Relaxed crystal structures

Cu3Mg2TaO6 (C2/m), relaxed in r2SCAN:
{"group": "C2/m", "cell": {"a": 5.34, "b": 9.239, "c": 5.997, "beta": 107.3}, "sites": [["Ta", "2a", 0, 0, 0], ["Mg", "4g", 0, 0.3333, 0], ["Cu", "2d", 0, 0.5, 0.5], ["Cu", "4h", 0, 0.1661, 0.5], ["O", "4i", 0.3798, 0, 0.18], ["O", "8j", 0.9004, 0.1603, 0.1801]]}

MgCo2O4 (Pnma), relaxed in r2SCAN:
{"group": "Pnma", "cell": {"a": 8.558, "b": 2.796, "c": 9.909}, "sites": [["Mg", "4c", 0.7607, 0.25, 0.663], ["Co", "4c", 0.408, 0.25, 0.097], ["Co", "4c", 0.4492, 0.25, 0.6172], ["O", "4c", 0.1942, 0.25, 0.1702], ["O", "4c", 0.117, 0.25, 0.4624], ["O", "4c", 0.5513, 0.25, 0.7851], ["O", "4c", 0.408, 0.25, 0.429]]}
